Relaxed crystal structures

K2Mg2TeO6 (C2/m), relaxed in r2SCAN:
{"group": "C2/m", "cell": {"a": 5.357, "b": 9.147, "c": 6.515, "beta": 107.88}, "sites": [["K", "4g", 0, 0.1745, 0], ["Mg", "4h", 0, 0.335, 0.5], ["Te", "2c", 0, 0, 0.5], ["O", "4i", 0.2445, 0, 0.3328], ["O", "8j", 0.2142, 0.1556, 0.6698]]}

Cs2TeO3 (P-3m1), relaxed in r2SCAN:
{"group": "P-3m1", "cell": {"a": 6.814, "c": 8.007}, "sites": [["Cs", "1a", 0, 0, 0], ["Cs", "1b", 0, 0, 0.5], ["Cs", "2d", "1/3", "2/3", 0.6371], ["Te", "2d", "1/3", "2/3", 0.1644], ["O", "6i", 0.1933, 0.3866, 0.2701]]}

HgTeO2F2 (Cmcm), relaxed in r2SCAN:
{"group": "Cmcm", "cell": {"a": 7.535, "b": 6.68, "c": 7.825}, "sites": [["Hg", "4a", 0, 0, 0], ["Te", "4c", 0, 0.4608, 0.25], ["O", "8f", 0, 0.2963, 0.0562], ["F", "8g", 0.2288, 0.9283, 0.25]]}

CsHgTeO3 (R-3m), relaxed in r2SCAN:
{"group": "R-3m", "cell": {"a": 6.107, "c": 27.483}, "sites": [["Cs", "6c", 0, 0, 0.1933], ["Hg", "6c", 0, 0, 0.0472], ["Te", "6c", 0, 0, 0.4014], ["O", "18h", 0.1562, 0.8438, 0.5669]]}

Cs3(TeO3)I (P3), relaxed in r2SCAN:
{"group": "P3", "cell": {"a": 6.719, "c": 7.837}, "sites": [["Te", "1a", 0, 0, 0.111], ["Cs", "1a", 0, 0, 0.6581], ["Cs", "1b", "1/3", "2/3", 0.2286], ["Cs", "1c", "2/3", "1/3", 0.9506], ["I", "1c", "2/3", "1/3", 0.4525], ["O", "3d", 0.1811, 0.9035, -0.0004]]}

K3(TeO3)I (P3), relaxed in r2SCAN:
{"group": "P3", "cell": {"a": 6.4, "c": 7.123}, "sites": [["Te", "1a", 0, 0, 0.123], ["K", "1a", 0, 0, 0.6701], ["K", "1b", "1/3", "2/3", 0.1787], ["K", "1c", "2/3", "1/3", 0.9503], ["I", "1c", "2/3", "1/3", 0.4563], ["O", "3d", 0.2252, 0.95, -0.0031]]}

Cs3TeO4I (P3m1), relaxed in r2SCAN:
{"group": "P3m1", "cell": {"a": 6.557, "c": 8.287}, "sites": [["Cs", "1a", 0, 0, 0], ["Cs", "1b", "1/3", "2/3", 0.3222], ["Cs", "1c", "2/3", "1/3", 0.6315], ["Te", "1a", 0, 0, 0.4451], ["I", "1b", "1/3", "2/3", 0.8489], ["O", "1a", 0, 0, 0.6641], ["O", "3d", 0.8502, 0.1498, 0.3653]]}

Cs2Hg(TeO3)2 (C2/m), relaxed in r2SCAN:
{"group": "C2/m", "cell": {"a": 10.41, "b": 6.39, "c": 8.088, "beta": 119.02}, "sites": [["Cs", "4i", 0.1965, 0, 0.5735], ["Hg", "2a", 0, 0, 0], ["Te", "4i", 0.3633, 0, 0.1131], ["O", "4i", 0.2236, 0, 0.2034], ["O", "8j", 0.0229, 0.2736, 0.7549]]}

K2Hg(TeO3)2 (P-1), relaxed in r2SCAN:
{"group": "P-1", "cell": {"a": 5.908, "b": 5.894, "c": 7.457, "alpha": 115.17, "beta": 114.67, "gamma": 63.07}, "sites": [["Hg", "1a", 0, 0, 0], ["K", "2i", 0.1807, 0.1903, 0.5531], ["Te", "2i", 0.3725, 0.3715, 0.1176], ["O", "2i", 0.1525, 0.3149, 0.2131], ["O", "2i", 0.3365, 0.7228, 0.2691], ["O", "2i", 0.7079, 0.1853, 0.2518]]}

CdTeO2F2 (Cmcm), relaxed in r2SCAN:
{"group": "Cmcm", "cell": {"a": 7.12, "b": 6.912, "c": 7.535}, "sites": [["Cd", "4a", 0, 0, 0], ["Te", "4c", 0, 0.4662, 0.25], ["O", "8f", 0, 0.3, 0.058], ["F", "8g", 0.199, 0.9493, 0.25]]}

TeO2F2 (I41md), relaxed in r2SCAN:
{"group": "I4_1md", "cell": {"a": 6.393, "c": 5.959}, "sites": [["Te", "4a", 0, 0, 0], ["O", "8b", 0, 0.199, 0.2382], ["F", "8b", 0, 0.205, 0.7796]]}

TeO2F (Imm2), relaxed in r2SCAN:
{"group": "Imm2", "cell": {"a": 6.378, "b": 6.825, "c": 5.499}, "sites": [["Te", "2a", 0, 0, 0], ["Te", "2b", 0, 0.5, 0.2151], ["O", "4c", 0.1982, 0, 0.7444], ["O", "4d", 0, 0.3056, 0.9776], ["F", "4d", 0, 0.3114, 0.4661]]}

CdTeO2F2 (P2/c), relaxed in r2SCAN:
{"group": "P2/c", "cell": {"a": 4.809, "b": 7.264, "c": 5.708, "beta": 95.67}, "sites": [["Cd", "2f", 0.5, 0.6144, 0.25], ["Te", "2e", 0, 0.214, 0.25], ["F", "4g", 0.2226, 0.1999, 0.954], ["O", "4g", 0.2475, 0.3803, 0.4006]]}

CdTeO2F2 (I41md), relaxed in r2SCANh:
{"group": "I4_1md", "cell": {"a": 7.143, "c": 7.332}, "sites": [["Cd", "4a", 0, 0, 0], ["Te", "4a", 0, 0, 0.4429], ["O", "8b", 0, 0.1835, 0.2634], ["F", "8b", 0, 0.2036, 0.7557]]}

Fr3(TeO3)I (P3), relaxed in r2SCANh:
{"group": "P3", "cell": {"a": 6.772, "c": 7.985}, "sites": [["Te", "1a", 0, 0, 0.109], ["Fr", "1a", 0, 0, 0.656], ["Fr", "1b", "1/3", "2/3", 0.2362], ["Fr", "1c", "2/3", "1/3", 0.9507], ["I", "1c", "2/3", "1/3", 0.4527], ["O", "3d", 0.161, 0.8835, 0.0006]]}

Cs3(TeO3)Cl (P3m1), relaxed in r2SCANh:
{"group": "P3m1", "cell": {"a": 6.502, "c": 7.431}, "sites": [["Cs", "1a", 0, 0, 0], ["Cs", "1b", "1/3", "2/3", 0.2992], ["Cs", "1c", "2/3", "1/3", 0.6188], ["Te", "1a", 0, 0, 0.4703], ["Cl", "1b", "1/3", "2/3", 0.8066], ["O", "3d", 0.8551, 0.1449, 0.354]]}

Fr3(TeO3)At (P3), relaxed in r2SCANh:
{"group": "P3", "cell": {"a": 6.834, "c": 8.109}, "sites": [["Te", "1a", 0, 0, 0.107], ["Fr", "1a", 0, 0, 0.6602], ["Fr", "1b", "1/3", "2/3", 0.2244], ["Fr", "1c", "2/3", "1/3", 0.9502], ["At", "1c", "2/3", "1/3", 0.4516], ["O", "3d", 0.1735, 0.9005, 0.0002]]}
